Relaxed structures: Pnma YCrO3(110) on R-3c Al2O3(01-12)

1 cell of YCrO3(110) on 2 of Al2O3(01-12), with [001] along [01-1-1]; the film is strained by +1.7% and −2.1% in the plane and +0.5% along its normal. The learned potential PET-MAD placed the film on the substrate, for up to three pairs of terminations. DFT then relaxed up to 6 Å on each side of the interface, with the rest of the substrate held and the rest of the film rigid, and the same atoms of each slab alone.

The interface (40 Al, 18 Cr, 114 O and 18 Y atoms), relaxed in r2SCAN+rVV10:
190
Lattice="0 5.1145 0 -9.4981 0 0 0 0 51.2" pbc="T T F"
O -6.357 1.017 6.886
O -1.608 1.017 6.886
O -5.515 3.575 6.887
O -0.766 3.575 6.887
Al -4.884 0.123 7.294
Al -0.135 0.123 7.294
Al -6.988 2.68 7.295
Al -2.239 2.68 7.295
O -8.568 1.597 7.8
O -3.819 1.597 7.8
O -8.053 4.154 7.801
O -3.304 4.154 7.801
Al -7.141 0.474 8.575
Al -2.392 0.474 8.575
Al -9.48 3.032 8.576
Al -4.731 3.032 8.576
O -6.388 2.291 9.025
O -1.639 2.291 9.025
O -5.484 4.849 9.026
O -0.735 4.849 9.026
O -7.86 0.562 10.301
O -3.111 0.562 10.301
O -8.762 3.118 10.302
O -4.013 3.118 10.302
Al -7.122 2.348 10.687
Al -2.373 2.348 10.687
Al -4.75 4.905 10.688
Al -0.001 4.905 10.688
O -5.669 1.233 11.395
O -0.92 1.233 11.395
O -6.203 3.791 11.395
O -1.454 3.791 11.395
Al -7.124 0.119 12.103
Al -2.375 0.119 12.103
Al -4.749 2.676 12.103
Al 0 2.676 12.103
O -7.851 1.909 12.459
O -3.102 1.909 12.459
O -8.771 4.466 12.459
O -4.022 4.466 12.459
O -6.396 0.206 13.804
O -1.647 0.206 13.804
O -5.476 2.763 13.804
O -0.727 2.763 13.804
Al -7.124 1.996 14.159
Al -2.375 1.996 14.159
Al -4.749 4.553 14.159
Al 0 4.553 14.159
O -8.578 0.881 14.867
O -3.829 0.881 14.867
O -8.044 3.438 14.867
O -3.295 3.438 14.867
Al -4.749 2.323 15.575
Al 0 2.323 15.575
Al -7.124 4.881 15.575
Al -2.375 4.881 15.575
O -6.396 1.556 15.93
O -1.647 1.556 15.93
O -5.476 4.114 15.93
O -0.727 4.114 15.93
O -8.771 2.411 17.276
O -4.022 2.411 17.276
O -7.851 4.968 17.276
O -3.102 4.968 17.276
Al -7.124 1.643 17.631
Al -2.375 1.643 17.631
Al -4.749 4.201 17.631
Al 0 4.201 17.631
O -5.668 0.525 18.33
O -0.92 0.526 18.348
O -6.2 3.083 18.322
O -1.456 3.083 18.339
Al -4.738 1.963 19.037
Al -7.12 4.516 19.035
Al -0.016 1.976 19.06
Al -2.377 4.524 19.056
O -7.862 1.211 19.398
O -3.093 1.194 19.438
O -8.765 3.748 19.418
O -4.008 3.747 19.426
O -5.457 2.036 20.701
O -6.402 4.562 20.706
O -1.635 4.571 20.744
O -0.741 2.078 20.781
Al -7.153 1.345 21.07
Al -9.477 3.831 21.132
Al -4.769 3.776 21.139
Al -2.368 1.279 21.16
O -8.626 0.183 21.817
O -3.839 0.092 21.873
O -8.079 2.743 21.917
O -3.307 2.69 21.955
Al -7.09 4.299 22.445
Al -4.757 1.537 22.535
Al -2.288 4.206 22.469
Al -0.13 1.607 22.622
O -6.417 0.863 22.678
O -1.703 0.766 22.871
O -5.523 3.285 22.883
O -0.867 3.317 23.1
O -7.514 4.192 24.157
O -8.991 1.438 24.33
O -4.714 1.123 24.449
Y -6.9 2.16 24.398
Cr -8.61 4.98 25.329
Cr -3.927 2.519 25.374
Y -0.885 2.47 25.804
O -2.757 3.934 25.753
O -5.561 2.986 26.15
O -7.253 0.758 26.356
Y -5.113 0.026 26.503
O -0.584 0.406 26.517
O -8.414 3.342 26.453
O -3.158 1.435 26.703
Cr -2.186 4.897 27.377
Cr -6.984 2.39 27.452
O -1.248 3.3 28.029
O -3.894 4.394 28.295
Y -8.769 4.8 28.259
O -5.578 1.402 28.469
O -6.66 3.944 28.588
O -8.365 1.816 28.72
Y -3.48 2.264 28.85
O -1.548 0.757 29.014
Cr -0.545 2.348 29.634
Cr -5.288 4.922 29.619
O -9.059 3.93 30.287
Y -7.055 2.479 30.439
O -2.2 2.892 30.605
O -3.929 0.786 30.749
O -4.964 3.337 30.767
O -6.722 0.328 30.912
Y -1.834 5.026 31.081
O -9.37 1.376 31.243
Cr -3.62 2.357 31.881
Cr -8.37 4.916 31.88
O -7.369 3.34 32.518
Y -5.409 4.803 32.681
O -0.519 4.392 32.85
O -2.277 1.379 32.995
O -3.314 3.93 33.012
O -5.04 1.825 33.157
Y -0.186 2.239 33.323
O -7.684 0.784 33.475
Cr -6.706 2.356 34.119
Cr -1.957 4.916 34.118
O -5.73 3.93 34.762
Y -3.726 2.479 34.914
O -8.37 2.892 35.08
O -0.6 0.786 35.224
O -1.635 3.337 35.242
O -3.393 0.328 35.387
Y -8.004 5.026 35.556
O -6.041 1.376 35.718
Cr -0.291 2.357 36.356
Cr -5.041 4.916 36.355
O -4.04 3.34 36.993
Y -2.08 4.803 37.156
O -6.688 4.392 37.325
O -8.446 1.379 37.47
O -9.483 3.93 37.487
O -1.712 1.825 37.632
Y -6.355 2.239 37.798
O -4.355 0.784 37.95
Cr -3.377 2.356 38.594
Cr -8.126 4.916 38.593
O -2.398 3.964 39.239
Y -0.443 2.49 39.39
O -5.026 2.878 39.544
O -6.738 0.757 39.624
O -7.848 3.312 39.73
O -0.038 0.358 39.961
Y -4.652 5.012 40.018
O -2.684 1.424 40.196
Cr -6.46 2.265 40.783
Cr -1.71 5.001 40.895
O -0.772 3.387 41.497
O -3.338 4.467 41.836
Y -8.231 4.631 41.755
O -5.089 1.3 41.878
O -6.176 3.836 41.862
O -7.832 1.618 42.064
Y -3.1 2.305 42.289
O -1.22 0.946 42.633
Cr -9.478 2.245 42.829
Cr -4.928 4.735 43.066
Y -6.424 2.338 43.84
O -8.509 3.437 43.761
O -4.377 3.12 43.887
O -6.081 0.314 44.284

The strained slab of Pnma YCrO3(110) alone (18 Cr, 54 O and 18 Y atoms), relaxed in r2SCAN+rVV10:
90
Lattice="0 5.1145 0 -9.4981 0 0 0 0 33.6" pbc="T T F"
O -7.391 4.328 6.641
O -9.082 1.507 7.039
Y -7.06 2.269 7.074
O -5.037 1.149 7.231
Cr -8.545 4.996 7.878
Cr -3.998 2.387 8.107
O -2.693 3.735 8.439
Y -0.835 2.36 8.682
O -5.608 3.001 8.823
O -8.322 3.324 9.047
O -7.328 0.761 9.065
Y -5.228 0.002 9.204
O -0.586 0.244 9.165
O -3.196 1.306 9.399
Cr -2.212 4.792 10.049
Cr -6.989 2.37 10.132
O -1.23 3.252 10.757
Y -8.769 4.766 10.912
O -3.915 4.318 10.979
O -5.602 1.368 11.169
O -6.67 3.918 11.27
O -8.393 1.792 11.382
Y -3.494 2.194 11.541
O -1.561 0.708 11.68
Cr -0.552 2.299 12.34
Cr -5.295 4.871 12.305
O -9.068 3.88 12.971
Y -7.065 2.429 13.124
O -2.21 2.842 13.29
O -3.938 0.735 13.433
O -4.974 3.287 13.451
O -6.731 0.278 13.596
Y -1.844 4.976 13.765
O -9.38 1.326 13.927
Cr -3.629 2.307 14.565
Cr -8.379 4.866 14.564
O -7.378 3.29 15.202
Y -5.418 4.753 15.365
O -0.529 4.341 15.534
O -2.287 1.329 15.679
O -3.323 3.88 15.696
O -5.05 1.775 15.841
Y -0.195 2.189 16.007
O -7.694 0.734 16.16
Cr -6.715 2.306 16.803
Cr -1.967 4.865 16.802
O -5.739 3.88 17.446
Y -3.736 2.429 17.599
O -8.379 2.842 17.765
O -0.609 0.735 17.908
O -1.645 3.287 17.926
O -3.402 0.278 18.071
Y -8.013 4.976 18.24
O -6.051 1.326 18.402
Cr -0.3 2.307 19.04
Cr -5.05 4.866 19.039
O -4.049 3.29 19.677
Y -2.089 4.753 19.84
O -6.698 4.341 20.009
O -8.456 1.329 20.154
O -9.492 3.88 20.171
O -1.721 1.775 20.316
Y -6.364 2.189 20.482
O -4.365 0.734 20.635
Cr -3.386 2.306 21.278
Cr -8.136 4.865 21.277
O -2.408 3.913 21.923
Y -0.453 2.44 22.075
O -5.036 2.828 22.228
O -6.747 0.707 22.309
O -7.857 3.262 22.415
O -0.047 0.308 22.645
Y -4.662 4.962 22.702
O -2.694 1.374 22.88
Cr -6.469 2.215 23.467
Cr -1.719 4.951 23.579
O -0.781 3.337 24.181
Y -8.24 4.581 24.439
O -6.185 3.786 24.546
O -3.348 4.417 24.52
O -5.099 1.25 24.562
O -7.841 1.568 24.748
Y -3.11 2.255 24.974
O -1.23 0.896 25.317
Cr -9.488 2.195 25.513
Cr -4.938 4.685 25.751
O -8.519 3.387 26.445
Y -6.433 2.288 26.525
O -4.386 3.07 26.571
O -6.09 0.263 26.968

The interface (40 Al, 18 Cr, 114 O and 18 Y atoms), relaxed in r2SCAN+rVV10:
190
Lattice="0 5.1145 0 -9.4981 0 0 0 0 50.4" pbc="T T F"
O -6.357 1.017 6.531
O -1.608 1.017 6.531
O -5.515 3.575 6.533
O -0.766 3.575 6.533
Al -4.884 0.123 6.94
Al -0.135 0.123 6.94
Al -6.988 2.68 6.94
Al -2.239 2.68 6.94
O -8.568 1.597 7.446
O -3.819 1.597 7.446
O -8.053 4.154 7.446
O -3.304 4.154 7.446
Al -7.141 0.474 8.221
Al -2.392 0.474 8.221
Al -9.48 3.032 8.222
Al -4.731 3.032 8.222
O -6.388 2.291 8.671
O -1.639 2.291 8.671
O -5.484 4.849 8.671
O -0.735 4.849 8.671
O -7.86 0.562 9.947
O -3.111 0.562 9.947
O -8.762 3.118 9.948
O -4.013 3.118 9.948
Al -7.122 2.348 10.333
Al -2.373 2.348 10.333
Al -4.75 4.905 10.334
Al -0.001 4.905 10.334
O -5.669 1.233 11.041
O -0.92 1.233 11.041
O -6.203 3.791 11.041
O -1.454 3.791 11.041
Al -7.124 0.119 11.749
Al -2.375 0.119 11.749
Al -4.749 2.676 11.749
Al 0 2.676 11.749
O -7.851 1.909 12.104
O -3.102 1.909 12.104
O -8.771 4.466 12.104
O -4.022 4.466 12.104
O -6.396 0.206 13.45
O -1.647 0.206 13.45
O -5.476 2.763 13.45
O -0.727 2.763 13.45
Al -7.124 1.996 13.805
Al -2.375 1.996 13.805
Al -4.749 4.553 13.805
Al 0 4.553 13.805
O -8.578 0.881 14.513
O -3.829 0.881 14.513
O -8.044 3.438 14.513
O -3.295 3.438 14.513
Al -4.749 2.323 15.221
Al 0 2.323 15.221
Al -7.124 4.881 15.221
Al -2.375 4.881 15.221
O -6.396 1.556 15.576
O -1.647 1.556 15.576
O -5.476 4.114 15.576
O -0.727 4.114 15.576
O -8.771 2.411 16.922
O -4.022 2.411 16.922
O -7.851 4.968 16.922
O -3.102 4.968 16.922
Al -7.124 1.643 17.277
Al -2.375 1.643 17.277
Al -4.749 4.201 17.277
Al 0 4.201 17.277
O -5.674 0.536 17.99
O -0.924 0.54 17.97
O -6.208 3.092 17.991
O -1.459 3.097 17.984
Al -4.756 1.987 18.707
Al -0.011 1.976 18.7
Al -7.122 4.543 18.696
Al -2.385 4.549 18.694
O -7.866 1.206 19.07
O -3.124 1.226 19.068
O -8.771 3.788 19.058
O -4.037 3.786 19.077
O -5.513 2.07 20.395
O -0.729 2.069 20.375
O -6.407 4.65 20.41
O -1.68 4.684 20.361
Al -0.051 3.935 20.718
Al -7.161 1.295 20.786
Al -2.353 1.299 20.789
Al -4.733 3.921 20.793
O -8.04 2.741 21.476
O -3.302 2.744 21.505
O -8.57 0.223 21.602
O -3.817 0.229 21.581
Al -4.813 1.744 22.095
Al -7.07 4.14 22.144
Al -0.048 1.816 22.208
O -0.764 3.496 22.338
Al -2.436 4.215 22.308
O -5.427 3.433 22.522
O -1.622 0.871 22.609
O -6.237 0.813 22.656
O -7.515 4.033 23.872
O -9.299 1.871 24.035
O -2.579 3.832 24.065
Y -0.142 4.66 24.111
Cr -5.969 4.895 24.404
Cr -1.901 2.087 24.785
O -3.643 1.606 25.493
O -1.255 0.558 25.668
O -6.331 1.114 25.742
Y -8.151 2.28 25.823
O -5.414 3.846 25.88
O -8.386 4.411 26.103
Y -3.23 4.587 26.137
O -1.299 3.136 26.311
Cr -5.012 2.168 26.799
Cr -0.406 4.787 27.144
O -8.898 1.246 27.674
Y -6.823 4.872 27.703
O -2.072 0.14 28.03
O -3.765 3.143 28.02
O -4.77 0.632 28.07
O -6.597 2.666 28.073
Y -1.685 2.288 28.412
O -9.197 3.754 28.615
Cr -8.211 2.186 29.223
Cr -3.475 4.73 29.197
O -7.237 0.608 29.837
Y -5.233 2.06 29.989
O -0.378 1.646 30.155
O -3.142 1.201 30.316
O -2.107 3.753 30.298
O -4.899 4.211 30.462
Y -0.012 4.627 30.631
O -7.548 3.163 30.793
Cr -1.798 2.181 31.431
Cr -6.548 4.737 31.429
O -5.547 1.198 32.068
Y -3.587 4.85 32.231
O -8.195 0.147 32.4
O -0.455 3.159 32.544
O -1.492 0.608 32.562
O -3.218 2.714 32.707
Y -7.862 2.299 32.873
O -5.862 3.754 33.025
Cr -4.883 2.182 33.669
Cr -0.135 4.737 33.668
O -3.908 0.608 34.312
Y -1.904 2.06 34.464
O -6.548 1.646 34.63
O -9.311 1.201 34.791
O -8.276 3.753 34.773
O -1.57 4.211 34.937
Y -6.181 4.627 35.106
O -4.219 3.163 35.268
Cr -7.967 2.181 35.906
Cr -3.219 4.737 35.904
O -2.218 1.198 36.543
Y -0.258 4.85 36.706
O -4.866 0.147 36.875
O -7.661 0.608 37.037
O -6.624 3.159 37.02
O -9.387 2.714 37.182
Y -4.533 2.299 37.348
O -2.533 3.754 37.5
Cr -1.554 2.182 38.144
Cr -6.304 4.737 38.143
O -0.562 0.628 38.729
Y -8.041 2.08 38.916
O -3.232 1.65 39.105
O -5.983 1.176 39.31
O -4.989 3.709 39.274
O -7.747 4.221 39.392
Y -2.927 4.624 39.52
O -0.919 3.212 39.718
Cr -9.422 4.779 40.278
Cr -4.665 2.156 40.535
O -8.5 1.243 40.937
Y -6.469 4.792 41.242
O -1.578 0.295 41.29
O -3.244 3.13 41.429
O -4.351 0.478 41.521
O -6.157 2.687 41.727
Y -1.147 2.402 41.804
O -8.803 3.801 41.886
Cr -3.01 4.715 42.425
Cr -7.708 2.007 42.517
O -7.133 0.354 43.251
O -9.276 1.929 43.628
O -1.829 4.201 43.676
Y -9.197 4.802 43.755

The strained slab of Pnma YCrO3(110) alone (18 Cr, 54 O and 18 Y atoms), relaxed in r2SCAN+rVV10:
90
Lattice="0 5.1145 0 -9.4981 0 0 0 0 33.6" pbc="T T F"
Y -0.842 5.031 6.71
O -8.292 0.687 6.878
O -0.634 2.926 6.876
O -2.891 4.286 7.256
Cr -7.014 0.029 8.026
Cr -2.257 2.664 7.978
O -1.228 0.942 8.575
Y -8.843 2.298 8.647
O -3.86 2.032 8.806
O -6.733 1.543 9.04
O -5.663 4.223 9.079
O -8.383 4.445 9.13
Y -3.571 5.013 9.258
O -1.463 3.442 9.495
Cr -5.296 2.548 10.021
Cr -0.553 5.048 10.154
O -9.056 1.5 10.753
Y -7.034 0.047 10.94
O -2.208 0.453 11.062
O -4.966 0.951 11.23
O -3.963 3.481 11.189
O -6.725 3.021 11.378
Y -1.893 2.599 11.561
O -9.38 4.073 11.701
Cr -8.384 2.504 12.331
Cr -3.641 5.055 12.321
O -7.409 0.933 12.973
Y -5.405 2.385 13.125
O -0.551 1.971 13.291
O -2.279 4.078 13.434
O -3.314 1.526 13.453
O -5.072 4.536 13.598
Y -0.184 4.952 13.767
O -7.72 3.488 13.929
Cr -1.97 2.506 14.567
Cr -6.72 5.062 14.566
O -5.719 1.523 15.204
Y -3.759 0.06 15.367
O -8.367 0.472 15.536
O -1.664 0.933 15.698
O -0.627 3.485 15.681
O -3.391 3.039 15.843
Y -8.034 2.624 16.009
O -6.034 4.079 16.161
Cr -5.056 2.507 16.805
Cr -0.307 5.062 16.804
O -4.08 0.933 17.448
Y -2.076 2.385 17.601
O -6.72 1.971 17.766
O -9.483 1.526 17.928
O -8.448 4.078 17.91
O -1.743 4.536 18.073
Y -6.354 4.952 18.242
O -4.391 3.488 18.404
Cr -8.139 2.506 19.042
Cr -3.391 5.062 19.041
O -2.39 1.523 19.679
Y -0.43 0.06 19.842
O -5.038 0.472 20.011
O -7.833 0.933 20.173
O -6.796 3.485 20.156
O -0.062 3.039 20.318
Y -4.705 2.624 20.484
O -2.705 4.079 20.636
Cr -1.727 2.507 21.28
Cr -6.477 5.062 21.279
O -0.734 0.953 21.865
Y -8.213 2.405 22.052
O -3.404 1.975 22.241
O -6.155 1.501 22.446
O -5.161 4.034 22.41
O -7.919 4.546 22.529
Y -3.099 4.949 22.657
O -1.091 3.537 22.854
Cr -0.096 5.104 23.415
Cr -4.838 2.481 23.671
O -8.672 1.568 24.073
Y -6.641 0.002 24.378
O -1.75 0.62 24.426
O -3.416 3.455 24.565
O -4.523 0.803 24.658
Y -1.319 2.727 24.94
O -6.329 3.012 24.863
O -8.976 4.126 25.022
Cr -3.183 5.04 25.561
Cr -7.88 2.332 25.653
O -7.305 0.679 26.387
O -9.448 2.255 26.765
O -2.001 4.526 26.812
Y -9.369 0.012 26.891
